Relaxed surfaces of RhBi2 (P21/c)

Miller indices refer to the conventional cell with roughly a = 7.0 Å, b = 6.8 Å, c = 7.0 Å, beta = 117.7°. A slab's termination, or an adsorbate's site, needn't be the most stable one. Unless it was free, the lattice is the bulk crystal's, which may come from another functional.

A (100) slab (16 Bi and 8 Rh atoms), relaxed in r2SCAN:
24
Lattice="6.8595 0 0 0 7.0053 0 0 0 25.025" pbc="T T F"
Bi 4.45 1.577 7.328
Bi 5.839 5.08 7.328
Rh 6.782 2.681 8.165
Rh 3.507 6.184 8.165
Bi 0.98 0.21 8.377
Bi 2.449 3.713 8.377
Bi 4.418 0.131 10.419
Bi 5.872 3.634 10.419
Rh 0.034 1.145 10.81
Rh 3.396 4.648 10.81
Bi 2.462 2.175 11.612
Bi 0.968 5.678 11.612
Bi 5.892 1.328 13.413
Bi 4.398 4.83 13.413
Rh 3.464 2.357 14.215
Rh 6.826 5.86 14.215
Bi 0.988 3.371 14.606
Bi 2.442 6.874 14.606
Bi 4.41 3.293 16.648
Bi 5.879 6.795 16.648
Rh 3.353 0.822 16.86
Rh 0.077 4.324 16.86
Bi 1.02 1.926 17.697
Bi 2.409 5.428 17.697

A (010) slab (16 Bi and 8 Rh atoms), relaxed in r2SCAN:
24
Lattice="6.9503 0 0 -3.1833 6.2402 0 0 0 26.6966" pbc="T T F"
Bi 1.858 1.023 7.174
Bi 4.209 3.828 7.28
Rh 4.238 1.307 8.354
Rh -0.593 5.029 8.411
Bi -0.189 2.314 9.083
Bi 1.998 5.133 9.081
Bi 3.434 2.066 10.699
Bi -1.804 5.477 10.711
Rh 0.916 1.794 11.647
Rh 2.766 4.476 11.651
Bi 5.506 0.796 12.604
Bi 0.259 4.197 12.599
Bi 1.85 1.077 14.098
Bi 3.914 3.916 14.092
Rh 4.358 1.355 15.046
Rh -0.675 4.914 15.049
Bi -0.213 2.357 15.986
Bi 1.842 5.186 15.998
Bi 3.59 2.013 17.615
Bi -1.78 5.435 17.613
Rh 0.999 1.909 18.286
Rh 2.647 4.427 18.342
Bi 5.801 0.708 19.416
Bi 0.267 4.143 19.523

A (001) slab (16 Bi and 8 Rh atoms), relaxed in r2SCAN:
24
Lattice="6.8595 0 0 0 6.9503 0 0 0 25.3378" pbc="T T F"
Bi 0.952 1.767 7.417
Bi 2.37 5.088 7.543
Rh 3.3 0.589 7.979
Rh 0.046 4.095 8.366
Bi 5.805 6.569 8.356
Bi 4.369 2.996 8.682
Bi 2.414 0.191 10.432
Bi 0.981 3.431 10.696
Rh 6.832 5.957 10.833
Rh 3.45 2.535 11.372
Bi 4.387 5.044 11.516
Bi 5.889 1.363 11.888
Bi 0.97 5.587 13.45
Bi 2.473 1.906 13.822
Rh 3.41 4.415 13.966
Rh 0.027 0.993 14.504
Bi 5.879 3.519 14.641
Bi 4.445 6.76 14.906
Bi 2.49 3.955 16.656
Bi 1.055 0.381 16.981
Rh 6.814 2.855 16.972
Rh 3.56 6.361 17.359
Bi 4.489 1.862 17.795
Bi 5.907 5.183 17.921

A (11-1) slab (24 Bi and 12 Rh atoms), relaxed in r2SCAN:
36
Lattice="7.2891 0 0 -3.592 9.0806 0 0 0 27.6362" pbc="T T F"
Bi -1.708 6.105 7.654
Bi 1.804 5.555 7.834
Bi 3.713 2.108 8.448
Bi -0.056 1.871 8.664
Rh 2.07 0.159 9.285
Rh 3.945 4.66 9.253
Rh -0.254 4.582 9.357
Rh 5.196 0.156 9.474
Bi 3.674 7.481 9.859
Bi 0.002 7.235 10.213
Bi 1.895 4.225 11.112
Bi 5.411 4.041 11.414
Bi 1.868 1.221 11.706
Bi 5.388 1.039 11.979
Bi 3.735 7.173 13.002
Bi -0.06 6.966 13.31
Rh 2.043 5.234 13.741
Rh 0.202 0.692 13.76
Rh 3.39 0.591 13.876
Rh 5.246 5.13 13.895
Bi 0.06 3.397 14.326
Bi 3.554 3.19 14.634
Bi 5.494 0.244 15.657
Bi 1.724 0.062 15.93
Bi 1.878 6.323 16.222
Bi -1.895 6.138 16.524
Bi -0.002 3.128 17.423
Bi 3.615 2.882 17.777
Rh 5.685 1.127 18.162
Rh 0.254 5.781 18.279
Rh 1.522 1.123 18.351
Rh 3.344 5.703 18.383
Bi 0.056 8.493 18.972
Bi 3.576 8.255 19.188
Bi -1.804 4.808 19.803
Bi 1.708 4.258 19.982
